Relaxed structures: Fm-3m Al(110) on Pmn21 Ag3PSe4(010)

10 cells of Al(110) on 2 of Ag3PSe4(010), with [001] along [100]; the film is strained by +0.2% and −3.0% in the plane and +1.4% along its normal. The learned potential PET-MAD placed the film on the substrate, for up to three pairs of terminations. DFT then relaxed up to 6 Å on each side of the interface, with the rest of the substrate held and the rest of the film rigid, and the same atoms of each slab alone.

The interface (Ag48Al90P16Se64), relaxed in r2SCAN+rVV10:
218
Lattice="0 7.9721 0 -13.6347 0 0 0 0 53.76" pbc="T T F"
Se -9.807 1.784 7.029
Se -2.989 1.784 7.029
Se -9.803 6.195 7.027
Se -2.985 6.195 7.027
Se -12.723 7.962 8.018
Se -5.905 7.962 8.018
P -10.497 0.003 8.172
P -3.679 0.003 8.172
Ag -7.552 2.116 8.173
Ag -0.735 2.116 8.173
Ag -7.555 5.837 8.161
Ag -0.737 5.837 8.161
Ag -9.965 3.989 8.532
Ag -3.147 3.989 8.532
Se -12.836 3.983 9.061
Se -6.019 3.983 9.061
Se -9.579 0.003 10.231
Se -2.762 0.003 10.231
Ag -6.838 0 10.502
Ag -0.02 0 10.502
P -7.016 3.987 11.042
P -0.199 3.987 11.042
Se -9.247 3.985 11.065
Se -2.43 3.985 11.065
Ag -10.624 1.806 11.796
Ag -3.807 1.806 11.796
Ag -10.624 6.166 11.796
Ag -3.807 6.166 11.796
Se -13.167 2.17 12.124
Se -6.349 2.17 12.124
Se -13.167 5.802 12.124
Se -6.349 5.802 12.124
Se -9.758 1.816 14.333
Se -2.941 1.816 14.333
Se -9.758 6.157 14.333
Se -2.941 6.157 14.333
Ag -7.216 2.18 14.66
Ag -0.399 2.18 14.66
Ag -7.216 5.792 14.66
Ag -0.399 5.792 14.66
Se -12.659 0 15.409
Se -5.842 0 15.409
P -10.439 0 15.452
P -3.622 0 15.452
Ag -10.229 3.986 15.778
Ag -3.412 3.986 15.778
Se -12.914 3.986 16.152
Se -6.097 3.986 16.152
Se -9.505 0 17.47
Se -2.688 0 17.47
Ag -6.821 0 17.845
Ag -0.003 0 17.845
Se -9.251 3.986 18.214
P -7.031 3.986 18.17
Se -2.433 3.986 18.214
P -0.213 3.986 18.17
Ag -10.624 1.806 18.962
Ag -3.807 1.806 18.962
Ag -10.624 6.166 18.962
Ag -3.807 6.166 18.962
Se -13.167 2.17 19.29
Se -6.349 2.17 19.29
Se -13.167 5.802 19.29
Se -6.349 5.802 19.29
Se -9.758 1.816 21.498
Se -2.941 1.816 21.498
Se -9.758 6.157 21.498
Se -2.941 6.157 21.498
Ag -7.216 2.18 21.826
Ag -0.399 2.18 21.826
Ag -7.216 5.792 21.826
Ag -0.399 5.792 21.826
Se -12.659 0 22.575
P -10.439 0 22.618
Se -5.842 0 22.575
P -3.622 0 22.618
Ag -10.229 3.986 22.944
Ag -3.412 3.986 22.944
Se -12.914 3.986 23.318
Se -6.097 3.986 23.318
Se -9.505 0 24.636
Se -2.688 0 24.636
Ag -6.821 0 25.011
Ag -0.003 0 25.011
P -7.031 3.986 25.336
P -0.213 3.986 25.336
Se -9.251 3.986 25.379
Se -2.433 3.986 25.379
Ag -10.624 1.806 26.128
Ag -3.807 1.806 26.128
Ag -10.624 6.166 26.128
Ag -3.807 6.166 26.128
Se -13.167 2.17 26.456
Se -6.349 2.17 26.456
Se -13.167 5.802 26.456
Se -6.349 5.802 26.456
Se -9.758 1.816 28.664
Se -2.941 1.816 28.664
Se -9.758 6.157 28.664
Se -2.941 6.157 28.664
Ag -7.216 2.18 28.992
Ag -0.399 2.18 28.992
Ag -7.216 5.792 28.992
Ag -0.399 5.792 28.992
Se -12.705 0 29.594
Se -5.865 0 29.588
P -3.641 0 29.749
P -10.486 0 29.759
Se -12.562 3.986 30.245
Se -5.624 3.986 30.152
Ag -9.498 3.986 30.337
Ag -2.831 3.986 30.431
P -7.276 3.988 31.622
P -0.638 3.988 31.644
Ag -7.211 0.009 31.819
Se -2.852 0 31.808
Se -9.881 0.002 31.888
Ag -13.578 0.005 32.055
Se -6.908 2.277 33.184
Se -10.112 3.993 33.249
Se -6.912 5.705 33.177
Se -0.327 2.327 33.264
Se -0.327 5.652 33.259
Se -3.606 3.994 33.521
Ag -11.412 1.539 33.593
Ag -11.418 6.45 33.608
Ag -4.233 1.397 33.71
Ag -4.248 6.588 33.71
Al -8.005 3.996 34.889
Al -13.445 3.996 35.261
Al -5.25 3.999 35.41
Al -13.395 0.012 35.458
Al -2.505 0.011 35.489
Al -10.758 3.998 35.53
Al -10.586 0.015 35.567
Al -7.953 0.014 35.562
Al -5.332 0.012 35.635
Al -2.444 3.998 35.62
Al -12.055 2.026 36.819
Al -9.276 2.107 36.825
Al -6.626 2.122 36.828
Al -9.276 5.891 36.822
Al -6.627 5.876 36.827
Al -12.054 5.971 36.817
Al -3.877 2.02 36.878
Al -1.118 2.027 36.858
Al -3.877 5.976 36.877
Al -1.117 5.969 36.857
Al -13.396 0.012 38.323
Al -10.668 0.012 38.295
Al -7.947 0.012 38.331
Al -5.244 0.012 38.331
Al -2.48 0.012 38.305
Al -13.403 3.999 38.349
Al -10.676 3.999 38.368
Al -7.946 3.999 38.394
Al -5.233 3.999 38.381
Al -2.488 3.999 38.419
Al -12.038 1.982 39.761
Al -9.316 1.986 39.772
Al -6.591 1.989 39.787
Al -3.856 1.984 39.764
Al -1.122 1.987 39.784
Al -12.038 6.015 39.762
Al -9.316 6.012 39.771
Al -6.591 6.008 39.788
Al -3.856 6.013 39.764
Al -1.122 6.011 39.784
Al -13.402 0.013 41.251
Al -10.676 0.013 41.251
Al -7.949 0.013 41.251
Al -5.222 0.013 41.251
Al -2.495 0.013 41.251
Al -13.402 3.999 41.251
Al -10.676 3.999 41.251
Al -7.949 3.999 41.251
Al -5.222 3.999 41.251
Al -2.495 3.999 41.251
Al -12.039 2.005 42.705
Al -9.312 2.005 42.705
Al -6.585 2.005 42.705
Al -3.858 2.005 42.705
Al -1.131 2.005 42.705
Al -12.039 5.991 42.705
Al -9.312 5.991 42.705
Al -6.585 5.991 42.705
Al -3.858 5.991 42.705
Al -1.131 5.991 42.705
Al -13.402 0.013 44.091
Al -10.675 0.013 44.091
Al -7.948 0.013 44.091
Al -5.221 0.013 44.091
Al -2.494 0.013 44.091
Al -13.402 3.999 44.091
Al -10.675 3.999 44.091
Al -7.948 3.999 44.091
Al -5.221 3.999 44.091
Al -2.494 3.999 44.091
Al -12.039 2.006 45.566
Al -9.312 2.006 45.566
Al -6.585 2.006 45.566
Al -3.858 2.006 45.566
Al -1.131 2.006 45.566
Al -12.039 5.992 45.566
Al -9.312 5.992 45.566
Al -6.585 5.992 45.566
Al -3.858 5.992 45.566
Al -1.131 5.992 45.566
Al -13.403 0.015 46.915
Al -10.676 0.015 46.915
Al -7.949 0.015 46.915
Al -5.222 0.015 46.915
Al -2.495 0.015 46.915
Al -13.403 4.001 46.915
Al -10.676 4.001 46.915
Al -7.949 4.001 46.915
Al -5.222 4.001 46.915
Al -2.495 4.001 46.915

The strained slab of Fm-3m Al(110) alone (Al90), relaxed in r2SCAN+rVV10:
90
Lattice="0 7.9721 0 -13.6347 0 0 0 0 25.6" pbc="T T F"
Al -13.385 0.015 7.086
Al -10.658 0.015 7.086
Al -7.931 0.015 7.086
Al -5.204 0.015 7.086
Al -2.477 0.015 7.086
Al -13.385 4.001 7.086
Al -10.658 4.001 7.086
Al -7.931 4.001 7.086
Al -5.204 4.001 7.086
Al -2.477 4.001 7.086
Al -12.022 2.008 8.4
Al -9.295 2.008 8.4
Al -6.568 2.008 8.4
Al -3.841 2.008 8.4
Al -1.114 2.008 8.4
Al -12.022 5.994 8.4
Al -9.295 5.994 8.4
Al -6.568 5.994 8.4
Al -3.841 5.994 8.4
Al -1.114 5.994 8.4
Al -13.385 0.015 9.889
Al -10.658 0.015 9.889
Al -7.931 0.015 9.889
Al -5.204 0.015 9.889
Al -2.477 0.015 9.889
Al -13.385 4.001 9.889
Al -10.658 4.001 9.889
Al -7.931 4.001 9.889
Al -5.204 4.001 9.889
Al -2.477 4.001 9.889
Al -12.022 2.008 11.307
Al -9.295 2.008 11.307
Al -6.568 2.008 11.307
Al -3.841 2.008 11.307
Al -1.114 2.008 11.307
Al -12.022 5.994 11.307
Al -9.295 5.994 11.307
Al -6.568 5.994 11.307
Al -3.841 5.994 11.307
Al -1.114 5.994 11.307
Al -13.385 0.015 12.795
Al -10.658 0.015 12.795
Al -7.931 0.015 12.795
Al -5.204 0.015 12.795
Al -2.477 0.015 12.795
Al -13.385 4.001 12.795
Al -10.658 4.001 12.795
Al -7.931 4.001 12.795
Al -5.204 4.001 12.795
Al -2.477 4.001 12.795
Al -12.022 2.007 14.249
Al -9.295 2.007 14.249
Al -6.568 2.007 14.249
Al -3.841 2.007 14.249
Al -1.114 2.007 14.249
Al -12.022 5.993 14.249
Al -9.295 5.993 14.249
Al -6.568 5.993 14.249
Al -3.841 5.993 14.249
Al -1.114 5.993 14.249
Al -13.384 0.015 15.635
Al -10.657 0.015 15.635
Al -7.93 0.015 15.635
Al -5.204 0.015 15.635
Al -2.477 0.015 15.635
Al -13.384 4.001 15.635
Al -10.657 4.001 15.635
Al -7.93 4.001 15.635
Al -5.204 4.001 15.635
Al -2.477 4.001 15.635
Al -12.022 2.008 17.11
Al -9.295 2.008 17.11
Al -6.568 2.008 17.11
Al -3.841 2.008 17.11
Al -1.114 2.008 17.11
Al -12.022 5.994 17.11
Al -9.295 5.994 17.11
Al -6.568 5.994 17.11
Al -3.841 5.994 17.11
Al -1.114 5.994 17.11
Al -13.386 0.017 18.459
Al -10.659 0.017 18.459
Al -7.932 0.017 18.459
Al -5.205 0.017 18.459
Al -2.478 0.017 18.459
Al -13.386 4.003 18.459
Al -10.659 4.003 18.459
Al -7.932 4.003 18.459
Al -5.205 4.003 18.459
Al -2.478 4.003 18.459
